Relaxed structures from a DFT study of these cases:
- an inhibitor layer of phenol (bound by phenol → C6H5O* + H*, opening a bond of the surface) on amorphous Si3N4 with 4.3 NH2 and 4.3 NH per nm²
- a full inhibitor layer of phenol (bound by phenol → C6H5O* + H*, opening a bond of the surface) on amorphous Si3N4 with 4.3 NH2 and 4.3 NH per nm²

They can include metastable forms and reference structures, such as a clean host or a free molecule. Learned potentials proposed many of the starting structures, and made any amorphous part.

A slab (H28N46Si31), relaxed in r2SCAN+rVV10 with the first 39 atoms held:
105
Lattice="10.7284 0 0 0.5929 10.8538 0 0 0 30" pbc="T T F"
H 2.188 4.547 6
H 5.754 2.33 6.18
H 10.494 4.261 6.169
H 3.997 7.335 6.398
H 6.981 8.052 6.417
H 3.483 2.948 6.589
H 6.258 10.457 6.727
H 5.228 4.859 6.786
Si 1.007 4.577 6.898
H 1.956 8.568 7.009
H 10.335 1.802 7.178
N 3.734 6.919 7.282
Si 5.192 1.868 7.478
N 3.711 2.662 7.536
N 8.811 6.255 7.483
H 2.967 10.382 7.474
N 5.474 0.144 7.553
H 8.732 0.884 7.606
H 11.187 8.916 7.608
N 0.959 6.191 7.706
Si 7.428 7.49 7.714
N 8.138 0.096 7.828
Si 4.791 5.75 7.882
Si 2.231 7.385 7.867
N 10.335 8.554 8.019
N 1.193 3.546 8.275
Si 10.277 6.88 8.401
N 3.258 10.443 8.433
Si 10.619 2.415 8.501
N 6.178 6.616 8.522
Si 6.697 0.455 8.707
N 6.376 2.136 8.839
Si 2.889 3.427 8.774
Si 9.291 9.658 8.783
Si 8.696 4.95 8.914
N 7.897 8.588 8.904
N 9.094 3.269 8.985
N 3.942 4.813 9.137
N 2.371 7.853 9.543
Si 2.26 0.794 9.616
N 0.538 1.137 9.562
Si 3.485 9.261 9.629
Si 7.496 3.029 9.838
N 9.803 5.96 9.787
N 7.273 4.74 9.89
N 3.077 2.261 9.997
N 4.979 8.625 10
Si 6.638 8.916 10.039
Si 6.424 6.199 10.216
N 7.101 10.53 10.344
N 9.643 10.518 10.316
Si 3.916 5.1 10.821
N 3.425 10.559 10.807
Si 10.522 0.268 10.899
Si 1.961 7.07 11.101
N 7.04 7.588 11.097
N 5.013 6.284 11.25
N 2.291 5.348 11.266
Si 10.04 5.742 11.45
N 7.786 2.462 11.459
Si 8.422 10.337 11.51
Si 3.652 2.447 11.621
N 4.631 3.793 11.596
Si 4.698 7.944 11.616
N 0.963 9.683 11.613
N 10.532 4.113 11.832
N 11.108 7.056 11.76
N 3.032 7.994 12.142
N 4.739 1.268 12.238
N 10.477 1.356 12.27
Si 9.432 2.776 12.277
Si 4.377 10.705 12.262
Si 1.47 4.263 12.397
Si 10.635 8.577 12.423
N 8.957 8.863 12.378
Si 6.446 1.774 12.543
H 5.068 4.041 12.475
N 8.725 6.019 12.509
Si 7.92 7.506 12.541
N 2.224 2.694 12.581
N 5.262 9.277 12.586
Si 2.143 9.368 12.839
N 7.382 0.389 12.895
Si 1.267 1.398 13.225
H 8.597 5.323 13.236
N 2.943 10.832 13.316
H 5.761 9.118 13.454
H 7.863 10.682 13.727
N 6.197 2.822 13.871
N 8.997 3.213 13.904
N 0.858 8.814 13.877
N 1.621 4.98 13.955
N 7.038 7.632 14.035
H 1.31 5.934 14.063
H 6.865 3.513 14.172
H 6.412 6.87 14.267
H 8.518 2.48 14.415
H 5.313 2.84 14.351
H 9.843 3.424 14.426
H 0.963 8.148 14.628
H 1.358 4.411 14.747
N 0.78 1.83 14.831
H 7.623 7.822 14.839
H 10.725 1.281 15.167
H 1.534 1.724 15.499

A slab (C12H40N46O2Si31), relaxed in r2SCAN+rVV10 with the first 39 atoms held:
131
Lattice="10.7284 0 0 0.5929 10.8538 0 0 0 30" pbc="T T F"
H 2.188 4.547 6
H 5.754 2.33 6.18
H 10.494 4.261 6.169
H 3.997 7.335 6.398
H 6.981 8.052 6.417
H 3.483 2.948 6.589
H 6.258 10.457 6.727
H 5.228 4.859 6.786
Si 1.007 4.577 6.898
H 1.956 8.568 7.009
H 10.335 1.802 7.178
N 3.734 6.919 7.282
Si 5.192 1.868 7.478
N 3.711 2.662 7.536
N 8.811 6.255 7.483
H 2.967 10.382 7.474
N 5.474 0.144 7.553
H 8.732 0.884 7.606
H 11.187 8.916 7.608
N 0.959 6.191 7.706
Si 7.428 7.49 7.714
N 8.138 0.096 7.828
Si 4.791 5.75 7.882
Si 2.231 7.385 7.867
N 10.335 8.554 8.019
N 1.193 3.546 8.275
Si 10.277 6.88 8.401
N 3.258 10.443 8.433
Si 10.619 2.415 8.501
N 6.178 6.616 8.522
Si 6.697 0.455 8.707
N 6.376 2.136 8.839
Si 2.889 3.427 8.774
Si 9.291 9.658 8.783
Si 8.696 4.95 8.914
N 7.897 8.588 8.904
N 9.094 3.269 8.985
N 3.942 4.813 9.137
N 2.371 7.853 9.543
N 0.525 1.158 9.543
Si 2.236 0.787 9.611
Si 3.477 9.243 9.618
Si 7.533 3.028 9.797
N 9.796 5.958 9.784
N 7.262 4.735 9.873
N 3.076 2.23 10.002
Si 6.62 8.905 10.04
N 4.951 8.608 10.062
Si 6.424 6.19 10.216
N 7.012 10.534 10.339
N 9.526 10.691 10.281
Si 10.439 0.338 10.84
Si 3.955 4.998 10.848
N 3.325 10.518 10.811
Si 1.989 6.995 11.112
N 7.001 7.59 11.113
N 2.333 5.267 11.305
N 5.026 6.208 11.258
N 0.849 9.659 11.304
N 8.065 2.571 11.374
Si 10.054 5.745 11.444
H 1.85 9.617 11.405
Si 8.33 10.431 11.487
N 4.638 3.662 11.611
Si 3.617 2.347 11.664
N 0.405 7.037 11.721
Si 4.697 7.859 11.654
N 10.571 4.13 11.81
H 7.307 2.626 12.049
N 3 7.89 12.218
N 8.988 8.919 12.221
N 10.48 1.312 12.283
Si 9.549 2.79 12.273
Si 10.668 8.605 12.278
Si 4.143 10.537 12.319
N 4.485 1.088 12.43
H 5.244 3.823 12.407
Si 1.469 4.18 12.416
N 8.777 6.081 12.542
Si 7.952 7.576 12.525
N 2.172 2.588 12.598
N 5.183 9.19 12.672
N 7.243 0.349 12.945
H 8.382 5.314 13.07
Si 1.219 1.252 13.299
N 2.765 10.602 13.387
Si 5.815 1.111 13.506
Si 2.397 8.907 13.592
H 5.234 9.016 13.669
H 8.376 10.828 13.718
N 0.711 8.729 13.834
N 6.125 2.734 13.946
N 9.069 3.128 13.922
N 1.345 4.765 14.039
H 0.989 5.709 14.135
N 7.14 7.617 14.052
H 7.076 3.026 14.176
H 9.688 3.824 14.328
H 9.149 2.305 14.512
H 5.432 3.227 14.493
H 6.96 8.525 14.459
H 2.171 4.681 14.62
H 11.147 8.085 14.558
H 5.017 6.568 14.779
H 7.576 7.033 14.754
O 5.43 0.199 14.859
N 0.789 1.585 14.932
O 3.226 8.462 14.955
H 0.726 2.571 15.159
C 4.21 6.351 15.472
H 1.415 1.146 15.593
C 3.183 7.279 15.633
H 3.746 10.506 15.951
C 5.028 0.662 16.08
H 5.009 4.472 16.139
C 4.194 5.183 16.226
H 6.859 1.703 16.491
C 2.153 7.037 16.541
C 3.777 0.289 16.565
H 1.387 7.791 16.684
C 5.876 1.444 16.865
C 3.158 4.92 17.117
C 2.14 5.854 17.271
H 3.158 4 17.689
C 3.372 0.715 17.825
H 1.334 5.669 17.972
C 5.457 1.868 18.12
H 2.4 0.414 18.2
C 4.204 1.511 18.605
H 6.121 2.474 18.726
H 3.885 1.838 19.587

A slab (C6H34N46OSi31), relaxed in r2SCAN+rVV10 with the first 39 atoms held:
118
Lattice="10.7284 0 0 0.5929 10.8538 0 0 0 30" pbc="T T F"
H 2.188 4.547 6
H 5.754 2.33 6.18
H 10.494 4.261 6.169
H 3.997 7.335 6.398
H 6.981 8.052 6.417
H 3.483 2.948 6.589
H 6.258 10.457 6.727
H 5.228 4.859 6.786
Si 1.007 4.577 6.898
H 1.956 8.568 7.009
H 10.335 1.802 7.178
N 3.734 6.919 7.282
Si 5.192 1.868 7.478
N 3.711 2.662 7.536
N 8.811 6.255 7.483
H 2.967 10.382 7.474
N 5.474 0.144 7.553
H 8.732 0.884 7.606
H 11.187 8.916 7.608
N 0.959 6.191 7.706
Si 7.428 7.49 7.714
N 8.138 0.096 7.828
Si 4.791 5.75 7.882
Si 2.231 7.385 7.867
N 10.335 8.554 8.019
N 1.193 3.546 8.275
Si 10.277 6.88 8.401
N 3.258 10.443 8.433
Si 10.619 2.415 8.501
N 6.178 6.616 8.522
Si 6.697 0.455 8.707
N 6.376 2.136 8.839
Si 2.889 3.427 8.774
Si 9.291 9.658 8.783
Si 8.696 4.95 8.914
N 7.897 8.588 8.904
N 9.094 3.269 8.985
N 3.942 4.813 9.137
N 2.371 7.853 9.543
Si 2.236 0.791 9.616
N 0.519 1.131 9.56
Si 3.467 9.256 9.634
Si 7.534 3.031 9.793
N 9.796 5.954 9.781
N 7.258 4.733 9.869
N 3.072 2.243 10.01
N 4.957 8.629 10.047
Si 6.627 8.905 10.04
Si 6.422 6.193 10.212
N 7.046 10.537 10.342
N 9.6 10.568 10.326
Si 3.948 5.042 10.84
N 3.339 10.537 10.818
Si 10.506 0.261 10.911
Si 1.953 7.039 11.094
N 7.033 7.577 11.08
N 2.328 5.323 11.295
N 5.018 6.247 11.253
N 8.095 2.556 11.354
Si 10.026 5.742 11.441
Si 8.342 10.411 11.505
N 4.656 3.712 11.597
Si 4.67 7.896 11.639
N 0.902 9.649 11.608
Si 3.64 2.396 11.656
N 11.089 7.044 11.728
N 10.584 4.15 11.826
H 7.346 2.582 12.038
N 2.989 7.954 12.165
N 10.538 1.344 12.287
Si 9.576 2.793 12.258
N 8.89 8.902 12.333
Si 4.203 10.592 12.304
N 4.532 1.145 12.41
H 5.237 3.884 12.41
Si 1.485 4.252 12.413
Si 10.55 8.555 12.381
N 8.718 6.04 12.516
Si 7.876 7.525 12.55
N 2.217 2.685 12.615
N 5.205 9.22 12.638
N 7.282 0.401 12.941
Si 2.028 9.284 12.87
H 8.504 5.318 13.189
Si 1.272 1.365 13.305
N 2.823 10.721 13.38
Si 5.847 1.147 13.506
H 5.315 9.04 13.627
H 8.385 10.851 13.721
N 9.084 3.133 13.907
N 0.73 8.736 13.868
N 6.14 2.754 14.005
N 1.386 4.88 14.034
N 7.019 7.527 14.046
H 1.076 5.844 14.08
H 7.096 3.059 14.191
H 9.72 3.808 14.324
H 9.138 2.305 14.494
H 5.47 3.205 14.613
H 2.242 4.798 14.571
H 0.788 8.06 14.614
H 7.024 8.381 14.587
H 7.166 6.739 14.659
O 5.436 0.181 14.813
N 0.848 1.682 14.941
H 0.786 2.661 15.194
H 1.449 1.211 15.604
H 3.716 10.364 15.752
C 4.965 0.554 16.038
C 3.713 0.097 16.446
H 6.728 1.643 16.588
C 5.745 1.318 16.905
C 3.24 0.422 17.712
H 2.267 0.061 18.025
C 5.259 1.637 18.168
C 4.006 1.196 18.576
H 5.872 2.228 18.839
H 3.635 1.445 19.562
